Relaxed structures from a DFT study of these cases:
- In in place of one W atom 3.1 Å below the Si-terminated tetragonal WSi2(112) surface
- In in place of one W atom 5.1 Å below the Si-terminated tetragonal WSi2(112) surface

They can include metastable forms, forms that only their symmetry keeps from distorting, and reference structures, such as a clean host or a free molecule. Many lattices were held, and may come from another functional. Learned potentials proposed many of the starting structures, and made any amorphous part.

A slab (1 In, 48 Si and 19 W atoms), relaxed in rev-vdW-DF2 with the first 20 atoms held:
68
Lattice="9.1245 0 0 -4.5622 9.0855 0 0 0 24" pbc="T T F"
Si 2.281 3.577 5.5
Si 6.843 3.577 5.5
Si -2.281 8.12 5.5
Si 2.281 8.12 5.5
Si 0 2.423 6.17
Si 4.562 2.423 6.17
Si 0 6.966 6.17
Si 4.562 6.966 6.17
W 2.281 1.302 6.821
W 6.843 1.302 6.821
W -2.281 5.844 6.821
W 2.281 5.844 6.821
Si 0 0.18 7.473
Si 4.562 0.18 7.473
Si 0 4.723 7.473
Si 4.562 4.723 7.473
Si 2.281 3.569 8.143
Si 6.843 3.569 8.143
Si -2.281 8.111 8.143
Si 2.281 8.111 8.143
W -0.006 2.437 8.818
W 4.568 2.437 8.814
W 0.003 6.982 8.809
W 4.56 6.982 8.816
Si 2.279 1.303 9.42
Si 6.842 1.297 9.42
Si -2.281 5.846 9.417
Si 2.281 5.845 9.442
Si 0.004 0.154 10.114
Si 4.558 0.155 10.105
Si 0.007 4.7 10.107
Si 4.557 4.7 10.116
W 2.282 3.561 10.765
W 6.838 3.576 10.781
W -2.281 8.114 10.765
W 2.282 8.099 10.795
Si 4.555 2.438 11.446
Si 0.004 6.978 11.438
Si 4.564 6.981 11.446
Si 0.003 2.435 11.455
Si 2.276 1.312 12.115
Si 6.836 1.295 12.1
Si -2.273 5.851 12.096
Si 2.283 5.829 12.153
W -0.016 0.154 12.743
W 4.564 0.162 12.719
W -0.006 4.709 12.718
W 4.564 4.713 12.759
Si 2.275 3.644 13.365
Si 6.857 3.552 13.356
Si -2.269 8.09 13.362
Si 2.286 8.122 13.371
Si 4.532 2.457 14.146
Si -0.01 2.44 14.19
Si 0.017 6.942 14.16
Si 4.583 6.941 14.17
W -2.244 5.789 14.641
W 2.274 1.236 14.659
W 6.833 1.278 14.652
Si 4.553 0.288 15.342
Si 0.016 4.7 15.344
Si -0.059 0.21 15.399
Si 4.408 4.795 15.439
Si 1.845 7.768 15.736
Si 2.166 3.494 15.806
Si 6.623 3.49 15.814
Si -2.471 8.012 15.866
In 4.156 6.95 17.282

A slab (1 In, 48 Si and 19 W atoms), relaxed in rev-vdW-DF2 with the first 20 atoms held:
68
Lattice="9.1245 0 0 -4.5622 9.0855 0 0 0 24" pbc="T T F"
Si 2.281 3.577 5.5
Si 6.843 3.577 5.5
Si -2.281 8.12 5.5
Si 2.281 8.12 5.5
Si 0 2.423 6.17
Si 4.562 2.423 6.17
Si 0 6.966 6.17
Si 4.562 6.966 6.17
W 2.281 1.302 6.821
W 6.843 1.302 6.821
W -2.281 5.844 6.821
W 2.281 5.844 6.821
Si 0 0.18 7.473
Si 4.562 0.18 7.473
Si 0 4.723 7.473
Si 4.562 4.723 7.473
Si 2.281 3.569 8.143
Si 6.843 3.569 8.143
Si -2.281 8.111 8.143
Si 2.281 8.111 8.143
W -0.008 2.439 8.819
W 4.572 2.438 8.815
W 0.001 6.983 8.811
W 4.559 6.983 8.812
Si 2.278 1.304 9.42
Si 6.845 1.299 9.427
Si -2.279 5.848 9.417
Si 2.278 5.849 9.441
Si 4.566 0.149 10.107
Si 0.001 0.156 10.102
Si 0.007 4.701 10.112
Si 4.555 4.706 10.103
W 2.278 3.561 10.756
W 6.845 3.574 10.796
W -2.271 8.124 10.765
W 2.274 8.105 10.809
Si 4.55 2.436 11.413
Si 0.005 6.982 11.44
Si 4.556 6.992 11.433
Si 0.008 2.446 11.471
Si 2.27 1.305 12.104
Si 6.856 1.288 12.092
Si -2.287 5.856 12.096
Si 2.281 5.819 12.162
W -0.026 0.145 12.729
W 0.006 4.712 12.745
W 4.556 4.704 12.707
W 4.588 0.16 12.771
Si 2.277 3.587 13.358
Si 6.85 3.573 13.384
Si -2.287 8.115 13.374
Si 2.297 8.112 13.48
Si 4.542 2.462 14.023
Si -0.045 6.945 14.085
Si 4.592 6.98 14.061
Si 0.094 2.534 14.354
W 2.328 1.248 14.649
W 6.826 1.326 14.676
W -2.319 5.811 14.667
Si 0.026 0.183 15.313
Si 4.635 0.102 15.389
Si 4.544 4.721 15.361
Si 0.01 4.821 15.43
Si 6.993 3.552 15.917
Si -2.157 8.033 15.892
In 2.307 6.135 15.963
Si 3.883 2.48 16.366
Si 2.458 8.755 16.541

A slab (1 In, 48 Si and 19 W atoms), relaxed in rev-vdW-DF2 with the first 20 atoms held:
68
Lattice="9.1245 0 0 -4.5622 9.0855 0 0 0 24" pbc="T T F"
Si 2.281 3.577 5.5
Si 6.843 3.577 5.5
Si -2.281 8.12 5.5
Si 2.281 8.12 5.5
Si 0 2.423 6.17
Si 4.562 2.423 6.17
Si 0 6.966 6.17
Si 4.562 6.966 6.17
W 2.281 1.302 6.821
W 6.843 1.302 6.821
W -2.281 5.844 6.821
W 2.281 5.844 6.821
Si 0 0.18 7.473
Si 4.562 0.18 7.473
Si 0 4.723 7.473
Si 4.562 4.723 7.473
Si 2.281 3.569 8.143
Si 6.843 3.569 8.143
Si -2.281 8.111 8.143
Si 2.281 8.111 8.143
W 0 2.429 8.802
W 0 6.982 8.829
W 4.561 6.984 8.821
W 4.562 2.447 8.856
Si 2.278 1.299 9.423
Si 6.846 1.299 9.422
Si -2.285 5.839 9.413
Si 2.284 5.839 9.415
Si 0 0.156 10.11
Si 4.564 0.163 10.125
Si 0.001 4.675 10.098
Si 4.562 4.713 10.118
W 2.277 3.567 10.785
W 6.846 3.568 10.781
W -2.29 8.105 10.784
W 2.291 8.107 10.785
Si 0 2.424 11.389
Si 0 7.053 11.426
Si 4.562 2.433 11.493
Si 4.563 7 11.455
Si 2.286 1.288 12.114
Si 6.836 1.29 12.111
Si -2.339 5.855 12.091
Si 2.342 5.856 12.094
W 0.001 0.193 12.744
W 4.564 4.725 12.737
W 4.562 0.144 12.755
In 0.003 4.784 13.105
Si 2.498 3.508 13.367
Si 6.633 3.51 13.367
Si -2.241 8.087 13.397
Si 2.243 8.088 13.401
Si -0.003 2.298 14.235
Si 4.561 6.998 14.237
Si 4.563 2.523 14.521
Si 0 7.138 14.556
W 2.282 1.257 14.697
W 6.841 1.259 14.689
W -2.305 5.833 14.692
W 2.307 5.836 14.691
Si -0.005 0.135 15.368
Si 4.564 0.233 15.422
Si 4.561 4.763 15.432
Si -1.752 3.518 15.746
Si 1.733 3.524 15.729
Si -2.421 8.049 15.96
Si 2.397 8.053 15.976
Si -0.015 5.2 16.305

A slab (1 In, 48 Si and 19 W atoms), relaxed in rev-vdW-DF2 with the first 20 atoms held:
68
Lattice="9.1245 0 0 -4.5622 9.0855 0 0 0 24" pbc="T T F"
Si 2.281 3.577 5.5
Si 6.843 3.577 5.5
Si -2.281 8.12 5.5
Si 2.281 8.12 5.5
Si 0 2.423 6.17
Si 4.562 2.423 6.17
Si 0 6.966 6.17
Si 4.562 6.966 6.17
W 2.281 1.302 6.821
W 6.843 1.302 6.821
W -2.281 5.844 6.821
W 2.281 5.844 6.821
Si 0 0.18 7.473
Si 4.562 0.18 7.473
Si 0 4.723 7.473
Si 4.562 4.723 7.473
Si 2.281 3.569 8.143
Si 6.843 3.569 8.143
Si -2.281 8.111 8.143
Si 2.281 8.111 8.143
W 0 2.43 8.81
W -0.001 6.979 8.831
W 4.562 6.984 8.826
W 4.562 2.444 8.851
Si 2.275 1.298 9.423
Si 6.848 1.298 9.423
Si -2.284 5.838 9.412
Si 2.282 5.839 9.413
Si 0 0.16 10.114
Si 4.563 0.153 10.127
Si 0 4.681 10.113
Si 4.562 4.714 10.108
W 2.268 3.566 10.795
W 6.853 3.567 10.793
W -2.282 8.107 10.789
W 2.282 8.108 10.79
Si -0.002 2.436 11.405
Si 4.56 2.414 11.429
Si 0 7.029 11.425
Si 4.562 7.004 11.454
Si 2.263 1.283 12.117
Si 6.859 1.284 12.118
Si -2.344 5.857 12.087
Si 2.346 5.859 12.089
W 0 0.197 12.75
W 4.562 4.684 12.707
W 4.56 0.162 12.78
In 0.001 4.84 13.213
Si 2.447 3.533 13.369
Si 6.678 3.534 13.368
Si -2.22 8.079 13.418
Si 2.217 8.078 13.415
Si 4.564 2.428 14.04
Si 4.563 7.016 14.209
Si 0 2.251 14.347
W 2.325 1.267 14.723
W 6.801 1.268 14.721
W -2.375 5.835 14.668
W 2.375 5.837 14.667
Si -0.002 7.007 14.778
Si 0.002 0.113 15.396
Si 4.566 0.173 15.379
Si 4.562 4.745 15.392
Si -1.613 3.598 15.699
Si 1.604 3.603 15.696
Si -2.409 8.006 15.976
Si 2.418 8.003 15.97
Si 4.511 2.439 16.438

A slab (1 In, 48 Si and 19 W atoms), relaxed in rev-vdW-DF2 with the first 20 atoms held:
68
Lattice="9.1245 0 0 -4.5622 9.0855 0 0 0 24" pbc="T T F"
Si 2.281 3.577 5.5
Si 6.843 3.577 5.5
Si -2.281 8.12 5.5
Si 2.281 8.12 5.5
Si 0 2.423 6.17
Si 4.562 2.423 6.17
Si 0 6.966 6.17
Si 4.562 6.966 6.17
W 2.281 1.302 6.821
W 6.843 1.302 6.821
W -2.281 5.844 6.821
W 2.281 5.844 6.821
Si 0 0.18 7.473
Si 4.562 0.18 7.473
Si 0 4.723 7.473
Si 4.562 4.723 7.473
Si 2.281 3.569 8.143
Si 6.843 3.569 8.143
Si -2.281 8.111 8.143
Si 2.281 8.111 8.143
W 0.002 2.434 8.846
W 4.56 2.434 8.847
W -0.002 6.983 8.845
W 4.563 6.983 8.846
Si 2.28 1.323 9.419
Si 6.843 1.389 9.382
Si -2.282 5.837 9.447
Si 2.281 5.767 9.354
Si 0.115 0.179 10.12
Si 4.445 0.179 10.12
Si 0.004 4.708 10.139
Si 4.558 4.708 10.138
W 2.282 3.583 10.79
W 6.841 3.559 10.807
W -2.282 8.107 10.793
In 2.279 8.124 10.874
Si -0.002 2.438 11.506
Si 4.565 2.439 11.508
Si -0.113 6.963 11.533
Si 4.675 6.963 11.534
Si 2.281 1.29 12.129
Si 2.281 5.748 12.225
Si -2.28 5.808 12.159
Si 6.843 1.395 12.259
W -0.011 0.148 12.761
W 4.572 0.148 12.762
W -0.001 4.697 12.769
W 4.564 4.699 12.771
Si 2.282 3.532 13.417
Si 6.842 3.577 13.45
Si -2.281 8.08 13.414
Si 2.278 8.115 13.624
Si 0 2.471 14.334
Si 4.559 2.474 14.337
Si -0.005 7.001 14.348
Si 4.559 7.001 14.35
W 2.282 1.25 14.68
W -2.281 5.81 14.722
W 2.279 5.798 14.732
W 6.843 1.298 14.751
Si -0.033 0.169 15.41
Si 4.56 0.17 15.407
Si -0.005 4.709 15.413
Si 4.545 4.707 15.415
Si 2.218 3.47 15.956
Si 6.786 3.506 15.996
Si -2.394 8.039 15.963
Si 2.161 8.026 16.128
